Relaxed structures from a DFT study of these cases:
- the Si-P pair (Si on Cu's site and P on Cu's site) in Cu (Fm-3m); 108-site supercell
- Si on Cu's site in Cu (Fm-3m); 108-site supercell
- P on Cu's site in Cu (Fm-3m); 108-site supercell

They can include metastable forms, forms that only their symmetry keeps from distorting, and reference structures, such as a clean host or a free molecule. Many lattices were held, and may come from another functional. Learned potentials proposed many of the starting structures, and made any amorphous part.

A supercell with Si in place of Cu and P in place of Cu (106 Cu, 1 P and 1 Si atoms), relaxed in r2SCAN:
108
Lattice="0 0 10.7158 10.7158 0 0 0 10.7158 0" pbc="T T T"
Cu 0.031 0.001 0
Cu 3.546 0.015 0
Si 7.031 0.113 0
Cu 1.789 1.798 0
Cu 5.321 1.823 0
Cu 8.915 1.81 0
Cu 0.009 3.572 0
Cu 3.561 3.583 0
Cu 7.129 3.598 0
Cu 1.795 5.349 0
Cu 8.939 5.319 0
Cu 5.346 5.355 0
Cu 0.039 7.105 0
Cu 3.572 7.135 0
Cu 7.143 7.112 0
P 9.076 8.784 0
Cu 1.825 8.921 0
Cu 5.334 8.945 0
Cu 7.149 8.949 1.735
Cu 8.911 10.71 1.735
Cu 1.791 0.004 1.8
Cu 5.349 0.008 1.793
Cu 3.567 1.796 1.802
Cu 7.136 1.795 1.793
Cu 10.713 1.784 1.787
Cu 1.789 3.572 1.799
Cu 5.348 3.577 1.802
Cu 8.932 3.575 1.801
Cu 0.011 5.349 1.801
Cu 3.572 5.355 1.799
Cu 7.14 5.352 1.8
Cu 1.795 7.133 1.801
Cu 5.36 7.146 1.787
Cu 8.935 7.129 1.795
Cu 0.014 8.925 1.795
Cu 3.569 8.928 1.801
Cu 3.573 0.002 3.582
Cu 10.708 0 3.562
Cu 1.783 1.787 3.581
Cu 5.354 1.79 3.582
Cu 8.93 1.782 3.566
Cu 0.002 3.568 3.581
Cu 3.569 3.575 3.586
Cu 7.142 3.571 3.582
Cu 1.79 5.354 3.585
Cu 5.357 5.361 3.581
Cu 8.931 5.357 3.581
Cu 0.004 7.14 3.581
Cu 3.576 7.141 3.581
Cu 7.144 7.152 3.562
Cu 1.786 8.929 3.581
Cu 5.362 8.929 3.566
Cu 8.925 8.935 3.588
Cu 7.149 10.711 3.583
Cu 1.782 0.002 5.358
Cu 5.355 0 5.358
Cu 8.936 0.008 5.358
Cu -0.001 1.783 5.358
Cu 3.568 1.789 5.358
Cu 7.144 1.789 5.358
Cu 1.787 3.57 5.358
Cu 5.355 3.576 5.358
Cu 8.932 3.568 5.358
Cu 0.003 5.352 5.358
Cu 3.574 5.357 5.358
Cu 7.141 5.362 5.358
Cu 1.792 7.141 5.358
Cu 5.361 7.144 5.358
Cu 8.928 7.139 5.358
Cu 0.005 8.932 5.358
Cu 3.576 8.928 5.358
Cu 7.136 8.924 5.358
Cu 3.573 0.002 7.134
Cu 1.783 1.787 7.135
Cu 5.354 1.79 7.133
Cu 0.002 3.568 7.135
Cu 3.569 3.575 7.13
Cu 7.142 3.571 7.134
Cu 1.79 5.354 7.131
Cu 5.357 5.361 7.135
Cu 8.931 5.357 7.135
Cu 0.004 7.14 7.135
Cu 3.576 7.141 7.135
Cu 1.786 8.929 7.135
Cu 8.925 8.935 7.128
Cu 7.149 10.711 7.133
Cu 10.708 0 7.154
Cu 8.93 1.782 7.15
Cu 7.144 7.152 7.154
Cu 5.362 8.929 7.15
Cu 1.791 0.004 8.916
Cu 5.349 0.008 8.923
Cu 3.567 1.796 8.913
Cu 7.136 1.795 8.923
Cu 10.713 1.784 8.929
Cu 1.789 3.572 8.917
Cu 5.348 3.577 8.913
Cu 8.932 3.575 8.914
Cu 0.011 5.349 8.915
Cu 3.572 5.355 8.917
Cu 7.14 5.352 8.916
Cu 1.795 7.133 8.915
Cu 5.36 7.146 8.929
Cu 8.935 7.129 8.92
Cu 0.014 8.925 8.92
Cu 3.569 8.928 8.914
Cu 7.149 8.949 8.981
Cu 8.911 10.71 8.981

A supercell with Si in place of Cu and P in place of Cu (106 Cu, 1 P and 1 Si atoms), relaxed in r2SCAN:
108
Lattice="0 0 10.7158 10.7158 0 0 0 10.7158 0" pbc="T T T"
P 3.495 0 0
Si 7.198 0 0
Cu 10.699 0 0
Cu 1.769 1.795 0
Cu 5.37 1.782 0
Cu 8.934 1.794 0
Cu 3.572 3.598 0
Cu 7.148 3.596 0
Cu 10.714 3.575 0
Cu 1.777 5.358 0
Cu 5.36 5.358 0
Cu 8.939 5.358 0
Cu 3.572 7.118 0
Cu 7.148 7.119 0
Cu 10.714 7.141 0
Cu 1.769 8.921 0
Cu 5.37 8.934 0
Cu 8.934 8.922 0
Cu 1.769 0 1.795
Cu 5.37 0 1.782
Cu 8.934 0 1.794
Cu 3.573 1.78 1.78
Cu 7.145 1.779 1.779
Cu 10.713 1.798 1.798
Cu 1.787 3.575 1.791
Cu 5.357 3.568 1.788
Cu 8.93 3.577 1.794
Cu 0 5.358 1.794
Cu 3.572 5.358 1.799
Cu 7.144 5.358 1.799
Cu 1.787 7.141 1.791
Cu 5.357 7.148 1.788
Cu 8.93 7.139 1.794
Cu 3.573 8.935 1.78
Cu 7.145 8.937 1.779
Cu 10.713 8.918 1.798
Cu 3.572 0 3.598
Cu 7.148 0 3.596
Cu 10.714 0 3.575
Cu 1.787 1.791 3.575
Cu 5.357 1.788 3.568
Cu 8.93 1.794 3.577
Cu 0.001 3.58 3.58
Cu 3.572 3.572 3.572
Cu 7.143 3.573 3.573
Cu 1.787 5.358 3.578
Cu 5.358 5.358 3.576
Cu 8.93 5.358 3.58
Cu 0.001 7.136 3.58
Cu 3.572 7.144 3.572
Cu 7.143 7.143 3.573
Cu 1.787 8.925 3.575
Cu 5.357 8.928 3.568
Cu 8.93 8.922 3.577
Cu 1.777 0 5.358
Cu 5.36 0 5.358
Cu 8.939 0 5.358
Cu 0 1.794 5.358
Cu 3.572 1.799 5.358
Cu 7.144 1.799 5.358
Cu 1.787 3.578 5.358
Cu 5.358 3.576 5.358
Cu 8.93 3.58 5.358
Cu 0 5.358 5.358
Cu 3.573 5.358 5.358
Cu 7.144 5.358 5.358
Cu 1.787 7.138 5.358
Cu 5.358 7.14 5.358
Cu 8.93 7.136 5.358
Cu 0 8.922 5.358
Cu 3.572 8.917 5.358
Cu 7.144 8.917 5.358
Cu 3.572 0 7.118
Cu 7.148 0 7.119
Cu 10.714 0 7.141
Cu 1.787 1.791 7.141
Cu 5.357 1.788 7.148
Cu 8.93 1.794 7.139
Cu 0.001 3.58 7.136
Cu 3.572 3.572 7.144
Cu 7.143 3.573 7.143
Cu 1.787 5.358 7.138
Cu 5.358 5.358 7.14
Cu 8.93 5.358 7.136
Cu 0.001 7.136 7.136
Cu 3.572 7.144 7.144
Cu 7.143 7.143 7.143
Cu 1.787 8.925 7.141
Cu 5.357 8.928 7.148
Cu 8.93 8.922 7.139
Cu 1.769 0 8.921
Cu 5.37 0 8.934
Cu 8.934 0 8.922
Cu 3.573 1.78 8.935
Cu 7.145 1.779 8.937
Cu 10.713 1.798 8.918
Cu 1.787 3.575 8.925
Cu 5.357 3.568 8.928
Cu 8.93 3.577 8.922
Cu 0 5.358 8.922
Cu 3.572 5.358 8.917
Cu 7.144 5.358 8.917
Cu 1.787 7.141 8.925
Cu 5.357 7.148 8.928
Cu 8.93 7.139 8.922
Cu 3.573 8.935 8.935
Cu 7.145 8.937 8.937
Cu 10.713 8.918 8.918

A supercell with Si in place of Cu and P in place of Cu (106 Cu, 1 P and 1 Si atoms), relaxed in r2SCAN:
108
Lattice="0 0 10.7158 10.7158 0 0 0 10.7158 0" pbc="T T T"
Cu 1.789 1.795 0.001
Cu 5.363 1.782 0.004
Cu 8.922 1.778 0.033
Cu 3.574 3.573 0.003
Cu 7.142 3.596 0.001
Cu 1.788 5.36 0.001
Cu 5.346 5.361 0.003
Cu 8.938 5.361 0.001
Cu 0.001 7.146 0.003
Cu 3.573 7.145 0.003
Cu 7.14 7.122 0.003
Cu 1.789 8.918 0.003
Cu 5.36 8.932 0.002
Cu 8.926 8.935 0.004
Cu 0.024 10.714 0.001
Cu 3.55 10.712 0.003
Si 7.132 10.704 0.009
Cu 0.011 1.789 1.789
Cu 3.573 1.787 1.789
Cu 7.133 1.78 1.785
Cu 1.79 3.577 1.786
Cu 5.352 3.575 1.789
Cu 8.932 3.583 1.789
Cu 0.005 5.362 1.786
Cu 3.568 5.361 1.787
Cu 7.139 5.363 1.795
Cu 1.79 7.14 1.787
Cu 5.35 7.144 1.788
Cu 8.931 7.145 1.789
Cu 0.003 8.924 1.789
Cu 3.573 8.922 1.788
Cu 7.14 8.93 1.784
Cu 1.791 10.711 1.795
Cu 5.358 10.712 1.784
Cu 8.924 10.705 1.785
Cu 8.933 1.789 3.54
Cu 1.788 1.788 3.573
Cu 5.355 1.789 3.572
Cu 0.007 3.578 3.573
Cu 3.57 3.578 3.57
Cu 7.14 3.574 3.57
Cu 1.788 5.36 3.569
Cu 5.351 5.361 3.572
Cu 8.932 5.36 3.573
Cu 0.006 7.142 3.57
Cu 3.569 7.14 3.571
Cu 7.138 7.145 3.569
Cu 1.789 8.923 3.572
Cu 5.351 8.923 3.568
Cu 8.933 8.927 3.572
Cu 0.002 10.712 3.57
Cu 3.573 10.71 3.569
Cu 7.142 10.714 3.597
Cu 3.569 1.787 5.347
Cu 8.931 7.141 5.347
Cu 0.007 1.788 5.352
Cu 7.143 1.796 5.353
Cu 1.786 3.577 5.355
Cu 5.356 3.577 5.356
Cu 8.932 3.579 5.352
Cu 0.005 5.358 5.355
Cu 3.569 5.361 5.354
Cu 7.141 5.358 5.355
Cu 1.789 7.141 5.354
Cu 5.352 7.141 5.355
Cu 0.005 8.928 5.356
Cu 3.569 8.924 5.355
Cu 7.141 8.922 5.356
Cu 1.786 10.713 5.355
Cu 5.35 10.713 5.356
Cu 8.94 10.715 5.353
Cu 7.148 0.004 7.121
Cu 1.816 1.787 7.141
Cu 5.329 1.787 7.145
P 8.942 1.798 7.139
Cu 0.004 3.576 7.141
Cu 3.569 3.585 7.141
Cu 7.142 3.572 7.144
Cu 1.785 5.357 7.141
Cu 5.355 5.358 7.14
Cu 8.931 5.388 7.141
Cu 0.013 7.141 7.141
Cu 3.569 7.141 7.14
Cu 7.131 7.145 7.145
Cu 1.786 8.927 7.14
Cu 5.355 8.927 7.146
Cu 8.931 8.901 7.145
Cu 0 10.714 7.144
Cu 3.573 10.703 7.145
Cu 0.002 1.788 8.933
Cu 3.574 1.787 8.939
Cu 7.142 1.782 8.941
Cu 1.787 3.576 8.929
Cu 5.358 3.573 8.93
Cu 8.932 3.574 8.933
Cu 0.004 5.359 8.929
Cu 3.57 5.36 8.93
Cu 7.142 5.359 8.923
Cu 1.788 7.142 8.93
Cu 5.352 7.144 8.931
Cu 8.93 7.146 8.939
Cu 0.001 8.93 8.93
Cu 3.572 8.924 8.931
Cu 7.141 8.936 8.935
Cu 1.787 10.714 8.923
Cu 5.364 10.713 8.935
Cu 8.926 10.714 8.941
Cu 0.001 3.573 10.714
